Relaxed structures from a DFT study of S on O's site in In2O3 (Ia-3)

They can include metastable forms and reference structures, such as a clean host or a free molecule. Learned potentials proposed many of the starting structures, and made any amorphous part.

A periodic cell (In64O95S, charge +5, net moment 1 μB), relaxed in HSE06:
160
Lattice="0 -10.157 -10.157 0 -10.157 10.157 -10.157 0 10.157" pbc="T T T"
In -2.246 -10.106 -7.566
O -1.012 -11.568 -6.399
O -1.401 -8.822 -6.046
In 0.001 -10.161 -5.067
In -2.564 -12.366 -5.047
O -1.413 -13.896 -4.114
O -3.643 -8.823 -4.122
O -0.984 -6.509 -3.754
O -4.117 -11.575 -3.744
O -1.343 -11.138 -3.659
In -0.002 -12.697 -2.876
In -2.868 -10.156 -2.561
In -2.295 -5.149 -2.643
In -2.212 -15.233 -2.528
In -0.011 -7.669 -2.259
In -0.029 -17.776 -2.212
In -5.039 -12.698 -2.224
O -3.775 -14.249 -1.412
O -6.446 -11.109 -1.441
O -1.342 -9.177 -1.421
O -4.1 -8.725 -1.37
O -0.889 -3.391 -1.381
O -0.986 -13.825 -1.347
O -1.563 -6.432 -1.074
O -1.422 -16.594 -0.978
O -3.683 -11.487 -0.975
In -5.061 -15.242 0.022
In -0.004 -15.243 0
In -2.538 -13.019 0.01
In -5.012 -10.073 -0.009
In -2.582 -8.004 -0.006
In -5.07 -5.114 -0.015
In -0.031 -20.192 0.108
In -7.228 -12.236 0.122
In -2.727 -2.798 0.116
In -0.24 -5.621 0.216
O -3.665 -16.574 0.97
O -1.428 -11.461 0.985
O -6.515 -8.828 0.964
O -3.623 -6.404 0.978
O -1.389 -1.351 0.962
O -4.125 -13.798 1.348
O -8.744 -11.399 1.313
O -0.94 -8.639 1.309
O -1.241 -4.118 1.281
O -1.004 -18.879 1.38
O -1.344 -14.245 1.418
O -5.882 -11.451 1.433
O -3.724 -9.149 1.442
O -6.405 -6.058 1.415
O -4.104 -3.69 1.4
In -5.085 -7.599 2.216
In -0.103 -2.505 2.3
In -2.873 -15.231 2.527
In -2.186 -10.145 2.535
In -7.225 -10.133 2.588
In -2.928 -5.1 2.59
In -5.013 -12.688 2.935
In -10.137 -7.618 2.88
In -5.103 -2.541 2.912
In -0.019 -7.648 2.954
O -9.116 -13.885 3.506
O -1.343 -16.228 3.635
O -8.83 -9.249 3.591
O -1.334 -6.012 3.621
O -4.105 -16.649 3.721
O -6.392 -14.246 3.694
O -3.725 -11.087 3.67
O -6.419 -4.129 3.68
O -3.737 -0.99 3.652
O -0.947 -11.576 3.769
O -6.048 -8.717 3.753
O -4.12 -6.503 3.764
O -3.639 -13.894 4.113
O -6.475 -11.504 4.112
O -1.448 -8.796 4.101
O -8.718 -6.451 4.079
O -3.676 -3.742 4.133
In -2.554 -17.46 5.03
In -2.594 -12.313 5.049
In -10.151 -5.152 5.025
In -5.065 -15.235 5.081
In -7.584 -13.021 5.097
In -5.074 -10.133 5.104
In -0.006 -10.084 5.051
In -7.607 -7.963 5.081
In -2.571 -7.265 5.099
In -5.102 -5.089 5.121
In -0.031 -5.08 5.094
In -7.57 -2.904 5.062
O -6.499 -16.574 6.03
O -1.505 -13.94 6.036
O -8.742 -11.513 6.03
O -3.66 -8.803 6.072
O -6.548 -6.407 6.089
O -8.805 -14.265 6.432
O -6.033 -13.821 6.433
O -4.097 -11.566 6.439
O -9.174 -8.744 6.386
O -1.002 -6.511 6.408
O -6.368 -19.325 6.473
O -3.773 -16.243 6.458
O -1.346 -11.082 6.456
O -6.425 -9.18 6.509
O -3.762 -6.038 6.526
O -8.856 -4.129 6.485
O -6.105 -3.668 6.506
In -0.032 -12.673 6.764
In -5.073 -17.772 7.253
In -5.103 -7.603 7.288
In -7.277 -15.251 7.602
In -7.956 -10.174 7.612
In -2.902 -10.133 7.626
In -7.341 -5.087 7.659
In -5.093 -12.685 7.955
O -8.808 -16.271 8.717
O -6.429 -11.138 8.738
O -6.042 -16.675 8.803
O -3.614 -14.235 8.765
O -9.182 -11.577 8.809
O -1.329 -9.219 8.76
O -4.126 -8.716 8.82
O -6.099 -6.455 8.825
O -9.284 -1.784 8.815
O -8.935 -6.019 8.851
O -8.724 -19.133 9.197
O -6.455 -13.912 9.185
O -3.683 -11.471 9.196
O -8.741 -8.785 9.162
O -6.617 -3.756 9.342
S -9.826 -2.985 9.572
In -2.574 -7.944 10.143
In -7.583 -7.299 10.148
In -7.611 -17.441 10.152
In -7.613 -12.37 10.158
In -10.143 -10.152 10.155
In -5.115 -10.141 10.154
O -8.733 -13.907 11.134
O -6.503 -8.812 11.137
O -9.177 -16.683 11.474
O -6.04 -11.594 11.503
O -8.814 -11.13 11.576
O -3.736 -9.189 11.567
O -9.087 -6.491 11.636
O -6.419 -6.053 11.6
In -10.151 -12.693 12.359
In -5.057 -7.636 12.357
In -7.95 -15.241 12.679
In -7.275 -10.174 12.691
In -7.817 -5.281 12.932
O -8.803 -9.178 13.823
O -9.19 -13.811 13.929
O -6.048 -8.744 13.881
O -6.501 -11.5 14.278
O -8.775 -6.462 14.368
In -5.052 -10.153 15.207
In -7.58 -7.977 15.238
O -8.661 -11.443 16.233
O -9.169 -8.725 16.592
In -7.872 -10.061 17.705

A periodic cell (In64O95S, charge +6), relaxed in HSE06:
160
Lattice="0 -10.157 -10.157 0 -10.157 10.157 -10.157 0 10.157" pbc="T T T"
In -2.195 -10.148 -7.634
In -0.036 -7.62 -7.255
O -0.961 -11.572 -6.405
O -1.45 -8.779 -6.078
In -2.582 -12.319 -5.101
In -0.012 -10.084 -5.136
In -5.051 -10.141 -5.026
O -1.495 -13.941 -4.105
O -3.624 -8.821 -4.058
O -0.999 -6.497 -3.761
O -4.063 -11.57 -3.652
O -1.328 -11.087 -3.709
In -0.001 -12.69 -3.367
In -2.288 -15.305 -2.642
In -2.831 -10.149 -2.502
In -2.204 -5.07 -2.536
In -5.113 -12.697 -2.215
In 0 -7.576 -2.244
O -3.703 -14.28 -1.44
O -0.923 -13.433 -1.389
O -6.377 -11.148 -1.409
O -0.975 -3.664 -1.362
O -1.248 -9.229 -1.316
O -4.076 -8.768 -1.325
O -1.523 -16.474 -1.009
O -1.415 -6.455 -0.984
O -3.525 -11.463 -0.81
S -0.093 -12.574 -0.46
In -7.614 -12.378 0.009
In -10.146 -10.153 -0.006
In -5.096 -10.152 0.022
In -2.565 -7.95 -0.009
In -5.03 -5.089 0.007
In -0.009 -5.081 -0.003
In -2.536 -2.858 0.001
In -0.118 -15.536 0.114
In -2.88 -13.142 0.098
O -3.639 -16.559 0.979
O -6.492 -8.809 0.975
O -3.65 -6.427 0.978
O -1.424 -1.31 0.969
O -0.953 -18.822 1.303
O -1.367 -14.03 1.329
O -4.113 -3.64 1.35
O -4.231 -13.917 1.424
O -6.034 -11.592 1.35
O -8.811 -11.145 1.41
O -3.734 -9.175 1.442
O -6.42 -6.052 1.424
O -1.341 -4.093 1.41
O -1.033 -8.833 1.465
In -5.079 -7.613 2.204
In -7.286 -10.165 2.527
In -2.868 -5.065 2.532
In -2.958 -15.26 2.609
In -2.359 -9.936 2.788
In -7.803 -5.293 2.767
In -5.149 -12.705 2.932
In -5.02 -2.531 2.92
O -1.332 -16.136 3.595
O -1.079 -11.49 3.582
O -8.817 -9.159 3.634
O -1.343 -6.066 3.65
O -6.434 -14.301 3.685
O -3.774 -11.145 3.692
O -6.055 -8.742 3.722
O -4.103 -6.489 3.723
O -6.388 -4.092 3.682
O -3.732 -0.936 3.682
O -4.122 -16.67 3.772
O -9.205 -13.816 3.769
O -3.696 -13.887 4.128
O -6.524 -11.498 4.118
O -3.64 -3.733 4.12
O -1.376 -8.766 4.206
O -8.784 -6.461 4.189
In -2.568 -17.432 5.095
In -5.103 -15.255 5.127
In -0.027 -15.243 5.093
In -7.577 -13.073 5.061
In -2.597 -12.37 5.119
In -5.096 -10.158 5.08
In -7.595 -7.971 5.064
In -2.568 -7.258 5.076
In -5.068 -5.077 5.075
In -7.567 -2.864 5.108
O -1.408 -13.879 6.014
O -8.665 -11.448 6.042
O -3.656 -8.82 6.027
O -6.507 -6.414 6.023
O -6.52 -16.58 6.098
O -4.129 -11.569 6.436
O -1.353 -11.131 6.445
O -9.184 -8.728 6.413
O -0.982 -6.505 6.427
O -8.808 -4.103 6.428
O -6.037 -3.665 6.423
O -6.401 -19.35 6.529
O -3.746 -16.206 6.523
O -8.833 -14.294 6.479
O -6.085 -13.825 6.478
O -6.381 -9.155 6.468
O -3.782 -6.076 6.473
In -5.069 -17.779 7.302
In -5.082 -7.618 7.254
In -7.881 -10.078 7.506
In -2.878 -10.141 7.599
In -7.289 -5.089 7.588
In -7.299 -15.247 7.652
In -10.141 -17.807 7.918
In -5.049 -12.713 7.952
O -3.734 -14.249 8.742
O -6.51 -11.115 8.728
O -1.346 -9.139 8.72
O -8.816 -6.064 8.721
O -6.052 -16.641 8.832
O -8.873 -16.212 8.793
O -9.415 -11.73 8.76
O -4.108 -8.714 8.799
O -6.059 -6.518 8.791
O -9.162 -1.418 8.796
O -8.611 -8.838 9.113
O -8.732 -18.961 9.182
O -3.704 -11.479 9.188
O -6.474 -3.755 9.179
O -6.506 -13.905 9.271
In -7.578 -17.454 10.135
In -5.051 -10.089 10.147
In -5.137 -5.157 10.148
In -7.329 -12.302 10.23
In -2.565 -7.969 10.153
In -7.587 -7.244 10.154
O -9.218 -13.568 10.278
In -9.956 -9.764 10.309
O -6.53 -8.837 11.14
O -8.728 -3.771 11.141
O -8.88 -11.24 11.471
O -9.215 -6.581 11.464
O -9.131 -16.553 11.603
O -6.002 -11.511 11.573
O -3.739 -9.163 11.586
O -6.43 -6.083 11.597
In -5.078 -7.623 12.383
In -10.156 -2.54 12.356
In -10.154 -12.685 12.543
In -7.969 -5.089 12.693
In -7.212 -10.125 12.77
In -10.127 -7.604 13.084
O -9.078 -13.889 13.727
O -8.824 -9.24 13.775
O -6.034 -8.725 13.933
O -6.465 -11.501 14.285
O -8.71 -6.448 14.253
In -10.147 -5.145 15.2
In -10.132 -10.143 15.267
In -7.586 -7.962 15.26
O -8.747 -11.511 16.175
O -9.149 -8.739 16.564
In -10.153 -12.697 17.429
In -7.936 -10.171 17.786

A periodic cell (In64O95S, charge +5, net moment 1 μB), relaxed in HSE06:
160
Lattice="0 -10.157 -10.157 0 -10.157 10.157 -10.157 0 10.157" pbc="T T T"
In -2.195 -10.146 -7.637
In -0.033 -7.62 -7.255
O -0.961 -11.571 -6.41
O -1.45 -8.779 -6.079
In -2.585 -12.315 -5.107
In -0.011 -10.082 -5.139
In -5.056 -10.138 -5.034
O -1.498 -13.94 -4.117
O -3.628 -8.816 -4.067
O -0.996 -6.498 -3.761
O -4.069 -11.565 -3.667
O -1.332 -11.082 -3.72
In -0.004 -12.686 -3.38
In -2.288 -15.297 -2.638
In -2.837 -10.144 -2.511
In -2.202 -5.07 -2.537
In -5.106 -12.691 -2.212
In -0.001 -7.579 -2.241
O -3.694 -14.269 -1.428
O -0.931 -13.424 -1.423
O -6.385 -11.142 -1.413
O -0.974 -3.663 -1.356
O -1.256 -9.228 -1.327
O -4.08 -8.756 -1.33
O -1.522 -16.488 -1.022
O -1.415 -6.451 -0.985
O -3.557 -11.461 -0.843
S -0.074 -12.595 -0.49
In -7.613 -12.374 0.008
In -10.146 -10.152 -0.007
In -5.1 -10.145 0.016
In -2.564 -7.949 -0.01
In -5.029 -5.09 0.005
In -0.008 -5.079 -0.003
In -2.536 -2.858 0.001
In -0.128 -15.545 0.124
In -2.872 -13.107 0.114
O -3.638 -16.562 0.977
O -6.495 -8.806 0.975
O -3.648 -6.424 0.977
O -1.425 -1.31 0.967
O -0.953 -18.824 1.304
O -1.352 -14.058 1.314
O -6.036 -11.588 1.347
O -4.112 -3.639 1.347
O -4.231 -13.915 1.424
O -8.813 -11.141 1.412
O -3.738 -9.174 1.438
O -6.417 -6.047 1.424
O -1.34 -4.091 1.411
O -1.033 -8.811 1.452
In -5.078 -7.612 2.203
In -0.02 -12.68 2.391
In -7.285 -10.163 2.527
In -2.869 -5.063 2.53
In -2.951 -15.257 2.602
In -2.344 -9.964 2.762
In -7.81 -5.281 2.76
In -5.142 -12.701 2.929
In -5.023 -2.53 2.918
O -1.332 -16.141 3.6
O -1.071 -11.492 3.638
O -8.816 -9.159 3.634
O -1.344 -6.063 3.646
O -6.433 -14.298 3.681
O -3.776 -11.143 3.692
O -6.056 -8.738 3.723
O -4.105 -6.485 3.724
O -6.387 -4.089 3.682
O -3.733 -0.933 3.675
O -4.121 -16.668 3.767
O -9.204 -13.813 3.766
O -3.692 -13.888 4.13
O -6.523 -11.496 4.116
O -3.641 -3.73 4.116
O -1.385 -8.769 4.193
O -8.781 -6.459 4.188
In -2.566 -17.428 5.092
In -5.102 -15.253 5.122
In -0.025 -15.238 5.093
In -7.576 -13.071 5.057
In -2.593 -12.368 5.123
In -5.092 -10.155 5.078
In -7.594 -7.968 5.065
In -2.568 -7.26 5.071
In -5.069 -5.073 5.076
In -7.573 -2.861 5.106
O -1.409 -13.881 6.024
O -8.664 -11.444 6.032
O -3.657 -8.817 6.032
O -6.508 -6.411 6.026
O -6.523 -16.576 6.093
O -4.13 -11.569 6.436
O -9.183 -8.727 6.411
O -0.985 -6.502 6.421
O -8.808 -4.099 6.437
O -6.036 -3.659 6.424
O -6.404 -19.346 6.525
O -3.746 -16.204 6.52
O -8.833 -14.292 6.473
O -6.086 -13.825 6.475
O -1.353 -11.131 6.467
O -6.382 -9.155 6.469
O -3.783 -6.071 6.473
In -5.073 -17.775 7.297
In -5.082 -7.615 7.255
In -7.884 -10.078 7.51
In -2.879 -10.142 7.604
In -7.288 -5.083 7.591
In -7.304 -15.246 7.652
In -10.146 -17.804 7.917
In -5.05 -12.714 7.951
O -3.731 -14.25 8.739
O -9.42 -11.719 8.732
O -6.511 -11.118 8.728
O -1.347 -9.141 8.723
O -8.816 -6.063 8.72
O -6.055 -16.64 8.829
O -8.875 -16.216 8.79
O -4.111 -8.715 8.799
O -6.057 -6.514 8.792
O -9.164 -1.419 8.802
O -8.621 -8.837 9.114
O -8.732 -18.962 9.179
O -3.705 -11.48 9.189
O -6.474 -3.752 9.179
O -6.493 -13.904 9.266
In -7.582 -17.452 10.135
In -5.053 -10.089 10.147
In -5.129 -5.15 10.146
O -9.19 -13.599 10.193
In -7.325 -12.309 10.237
In -2.565 -7.968 10.151
In -7.59 -7.245 10.153
In -9.97 -9.788 10.303
O -6.53 -8.834 11.137
O -8.728 -3.765 11.139
O -8.871 -11.255 11.464
O -9.211 -6.568 11.466
O -9.122 -16.569 11.6
O -5.991 -11.506 11.572
O -3.738 -9.162 11.584
O -6.429 -6.08 11.593
In -5.079 -7.62 12.379
In -10.155 -2.538 12.353
In -7.967 -5.086 12.69
In -7.222 -10.128 12.762
In -10.131 -7.603 13.078
O -9.084 -13.886 13.739
O -8.827 -9.236 13.773
O -6.038 -8.724 13.926
O -8.712 -6.445 14.25
O -6.468 -11.498 14.281
In -10.15 -5.144 15.196
In -10.14 -10.143 15.27
In -7.59 -7.961 15.255
O -8.744 -11.506 16.183
O -9.154 -8.735 16.562
In -10.154 -12.695 17.434
In -7.939 -10.169 17.784

A periodic cell (In64O95S, charge +6), relaxed in HSE06:
160
Lattice="0 -10.157 -10.157 0 -10.157 10.157 -10.157 0 10.157" pbc="T T T"
In -2.357 -9.943 -7.392
O -1.082 -11.504 -6.588
O -1.377 -8.775 -5.97
In -2.593 -12.372 -5.05
O -1.414 -13.882 -4.139
O -3.653 -8.822 -4.135
O -4.123 -11.571 -3.735
O -1.352 -11.134 -3.73
O -0.976 -6.508 -3.746
In -0.007 -12.696 -2.886
In -2.279 -5.158 -2.652
In -2.87 -10.147 -2.57
In -2.225 -15.222 -2.529
In -0.019 -17.742 -2.24
In -5.047 -12.695 -2.216
In -0.003 -7.659 -2.244
O -3.783 -14.245 -1.41
O -0.998 -13.818 -1.362
O -6.457 -11.113 -1.442
O -1.344 -9.171 -1.437
O -4.101 -8.718 -1.367
O -0.743 -3.506 -1.398
O -1.429 -16.589 -0.976
O -3.686 -11.48 -0.979
O -1.549 -6.397 -1.046
In -5.065 -15.241 0.021
In -0.015 -15.24 -0.007
In -2.546 -13.015 0.008
In -5.023 -10.079 -0.01
In -2.573 -7.992 -0.004
In -5.108 -5.147 -0.011
In -7.28 -12.25 0.096
In -2.832 -2.933 0.072
O -0.943 -1.668 0.121
In -0.204 -5.471 0.151
O -3.668 -16.584 0.973
O -1.432 -11.465 0.983
O -6.521 -8.834 0.978
O -3.63 -6.399 0.982
O -4.126 -13.802 1.349
O -8.793 -11.364 1.328
O -0.945 -8.655 1.307
O -1.28 -3.996 1.313
O -1.03 -18.997 1.445
O -1.349 -14.249 1.41
O -5.929 -11.476 1.423
O -3.73 -9.153 1.439
O -6.421 -6.073 1.428
O -4.157 -3.725 1.415
In -0.004 -12.696 2.198
In -5.082 -7.613 2.225
In -0.006 -2.551 2.386
In -2.874 -15.228 2.526
In -2.191 -10.147 2.535
In -7.202 -10.133 2.608
In -2.948 -5.111 2.612
In -5.011 -12.687 2.931
In -10.124 -7.616 2.901
In -0.034 -7.632 2.926
In -5.14 -2.547 2.919
O -1.343 -16.234 3.633
O -9.081 -13.903 3.582
O -8.828 -9.256 3.594
O -1.336 -5.995 3.617
O -4.105 -16.651 3.72
O -6.386 -14.248 3.691
O -3.726 -11.091 3.684
O -6.428 -4.142 3.681
O -3.772 -0.987 3.68
O -0.955 -11.576 3.767
O -6.038 -8.722 3.771
O -4.126 -6.511 3.775
O -3.636 -13.895 4.118
O -6.464 -11.506 4.127
O -1.451 -8.788 4.095
O -8.71 -6.457 4.077
O -3.695 -3.734 4.127
In -0.013 -10.09 5.042
In -10.149 -5.151 5.019
In -2.565 -17.422 5.063
In -5.064 -15.234 5.079
In -7.563 -13.024 5.118
In -2.583 -12.32 5.06
In -10.133 -10.15 5.092
In -5.057 -10.138 5.126
In -7.592 -7.961 5.094
In -2.574 -7.274 5.102
In -5.109 -5.095 5.13
In -0.028 -5.093 5.11
In -7.578 -2.917 5.055
O -6.504 -16.573 6.026
O -1.495 -13.945 6.041
O -8.752 -11.514 6.013
O -3.64 -8.813 6.097
O -6.537 -6.415 6.098
O -8.807 -14.262 6.444
O -6.031 -13.824 6.435
O -9.161 -8.738 6.395
O -1.011 -6.498 6.406
O -8.832 -4.149 6.447
O -6.378 -19.318 6.472
O -3.779 -16.238 6.467
O -4.076 -11.568 6.477
O -1.327 -11.099 6.478
O -6.415 -9.188 6.522
O -3.759 -6.043 6.528
O -6.097 -3.666 6.505
In -0.002 -12.703 6.789
In -5.078 -17.775 7.253
In -5.091 -7.614 7.301
In -7.282 -15.252 7.598
In -7.956 -10.166 7.619
In -2.861 -10.145 7.651
In -7.329 -5.086 7.654
In -5.111 -12.68 7.95
O -8.814 -16.254 8.719
O -3.65 -14.277 8.727
O -6.426 -11.143 8.74
O -6.052 -16.678 8.797
O -9.185 -11.571 8.794
O -1.287 -9.181 8.792
O -4.109 -8.751 8.831
O -6.084 -6.467 8.831
O -8.912 -6.006 8.839
O -9.239 -1.801 8.767
O -8.637 -19.076 9.147
O -6.456 -13.914 9.187
O -8.745 -8.781 9.172
O -3.655 -11.488 9.27
O -6.636 -3.773 9.347
S -10.067 -2.661 9.696
In -2.582 -7.939 10.133
In -7.596 -7.286 10.147
In -7.595 -17.424 10.152
In -7.624 -12.378 10.157
In -10.151 -10.155 10.153
In -5.13 -10.147 10.163
In -10.043 -20.014 10.27
O -8.736 -13.926 11.125
O -6.511 -8.809 11.134
O -9.207 -16.728 11.458
O -6.046 -11.596 11.505
O -8.819 -11.144 11.565
O -3.74 -9.184 11.58
O -9.128 -6.403 11.62
O -6.426 -6.061 11.598
In -5.081 -7.623 12.36
In -7.964 -15.245 12.679
In -7.293 -10.171 12.688
In -7.801 -5.3 12.944
O -8.817 -9.169 13.806
O -9.199 -13.821 13.908
O -6.057 -8.747 13.879
O -6.52 -11.503 14.276
O -8.785 -6.47 14.362
In -5.092 -10.159 15.23
In -7.592 -7.979 15.231
O -8.665 -11.452 16.208
O -9.178 -8.731 16.584
In -7.873 -10.088 17.671

A periodic cell (In64O95S, charge +3, net moment 1 μB), relaxed in HSE06:
160
Lattice="0 -10.157 -10.157 0 -10.157 10.157 -10.157 0 10.157" pbc="T T T"
In -2.323 -9.965 -7.404
O -1.032 -11.513 -6.643
O -1.384 -8.768 -5.963
In -2.568 -12.372 -5.071
O -1.421 -13.882 -4.119
O -3.646 -8.814 -4.122
O -4.137 -11.58 -3.722
O -1.359 -11.135 -3.731
O -0.955 -6.495 -3.725
In -0.003 -12.698 -2.876
In -2.892 -10.162 -2.556
In -2.206 -5.161 -2.574
In -2.211 -15.216 -2.544
In -0.01 -17.731 -2.244
In -5.101 -12.719 -2.198
O -3.744 -14.257 -1.421
O -6.649 -11.208 -1.39
O -1.355 -9.178 -1.444
O -4.132 -8.746 -1.355
O -0.988 -13.807 -1.345
O -0.583 -3.791 -1.246
O -1.425 -16.572 -0.985
O -3.745 -11.497 -0.974
O -1.421 -6.383 -0.955
O -0.833 -1.594 -0.244
In -0.014 -15.235 -0.007
In -2.561 -13.031 -0.001
In -0.002 -10.165 -0.005
In -5.115 -10.142 -0.013
In -2.558 -7.977 -0.013
In -5.087 -5.122 0
In -2.715 -2.926 0.076
In -7.482 -12.497 0.169
O -3.644 -16.586 0.983
O -1.443 -11.495 0.963
O -6.534 -8.832 0.965
O -3.635 -6.408 0.968
O -4.121 -13.816 1.344
O -8.841 -11.149 1.34
O -0.986 -8.727 1.316
O -1.053 -18.925 1.442
O -1.344 -14.26 1.42
O -6.036 -11.567 1.38
O -3.765 -9.181 1.406
O -6.421 -6.072 1.422
O -1.373 -3.926 1.391
O -4.17 -3.699 1.374
In -0.009 -12.697 2.192
In -5.075 -7.624 2.203
In -2.877 -15.226 2.534
In -2.216 -10.153 2.504
In -7.253 -10.15 2.567
In -2.902 -5.076 2.565
In -5.068 -12.703 2.901
In -10.132 -7.597 2.92
In -0.029 -7.62 2.883
In -5.114 -2.543 2.896
O -3.756 -11.099 3.648
O -8.826 -9.212 3.628
O -1.325 -6 3.612
O -6.42 -4.134 3.645
O -4.097 -16.65 3.737
O -1.34 -16.212 3.659
O -6.405 -14.255 3.681
O -6.051 -8.73 3.742
O -4.11 -6.498 3.736
O -3.76 -0.979 3.691
O -9.153 -13.808 3.818
O -0.961 -11.574 3.752
O -3.654 -13.888 4.105
O -6.492 -11.497 4.122
O -1.461 -8.774 4.061
O -8.706 -6.433 4.087
O -3.68 -3.728 4.105
In -2.619 -12.305 5.032
In -0.015 -10.031 5.001
In -10.135 -5.142 5.043
In -7.55 -2.912 5.038
In -2.555 -17.407 5.09
In -10.154 -15.229 5.105
In -5.073 -15.228 5.077
In -7.589 -13.031 5.127
In -10.132 -10.164 5.081
In -5.077 -10.138 5.099
In -7.602 -7.971 5.089
In -2.56 -7.255 5.072
In -5.087 -5.097 5.087
O -6.489 -16.562 6.045
O -1.511 -13.921 6.043
O -8.747 -11.498 6.046
O -3.644 -8.806 6.063
O -6.513 -6.425 6.059
O -6.021 -13.811 6.437
O -1.367 -11.017 6.382
O -9.172 -8.733 6.407
O -0.993 -6.49 6.394
O -8.814 -4.107 6.435
O -6.067 -3.677 6.433
O -6.365 -19.295 6.469
O -3.745 -16.208 6.498
O -8.806 -14.262 6.537
O -4.082 -11.554 6.471
O -6.414 -9.191 6.512
O -3.743 -6.042 6.5
In -0.023 -12.628 6.628
In -5.058 -17.759 7.265
In -5.07 -7.624 7.273
In -7.268 -15.236 7.62
In -7.954 -10.167 7.622
In -2.852 -10.13 7.643
In -7.286 -5.109 7.621
In -5.078 -12.683 7.962
In -10.133 -7.64 7.96
O -8.804 -16.245 8.738
O -3.61 -14.255 8.736
O -6.408 -11.143 8.737
O -6.036 -16.658 8.805
O -9.18 -11.586 8.812
O -1.282 -9.147 8.777
O -4.092 -8.761 8.82
O -6.026 -6.518 8.813
O -8.802 -6.074 8.771
O -8.662 -19.034 9.113
S -9.986 -2.432 9.05
O -6.443 -13.902 9.193
O -8.732 -8.831 9.182
O -6.494 -3.783 9.198
O -3.625 -11.498 9.275
In -7.59 -17.414 10.15
In -2.573 -7.934 10.13
In -7.568 -7.315 10.136
In -7.618 -12.371 10.157
In -5.102 -10.159 10.165
In -5.049 -5.107 10.154
In -10.03 -19.974 10.316
In -10.125 -5.284 10.332
O -8.731 -13.922 11.125
O -6.484 -8.83 11.132
O -8.703 -3.828 11.256
O -9.206 -16.719 11.471
O -6.052 -11.592 11.502
O -8.822 -11.146 11.576
O -3.734 -9.192 11.587
O -9.111 -6.596 11.554
O -6.4 -6.066 11.579
In -5.083 -7.608 12.361
In -10.046 -2.596 12.446
In -7.961 -15.242 12.674
In -7.285 -10.164 12.683
In -7.89 -5.146 12.779
O -8.807 -9.15 13.786
O -9.2 -13.802 13.914
O -6.047 -8.741 13.882
O -6.503 -11.497 14.261
O -8.752 -6.411 14.285
In -5.083 -10.154 15.237
In -7.585 -7.917 15.191
O -8.639 -11.401 16.171
O -9.161 -8.69 16.549
In -7.862 -10.052 17.663
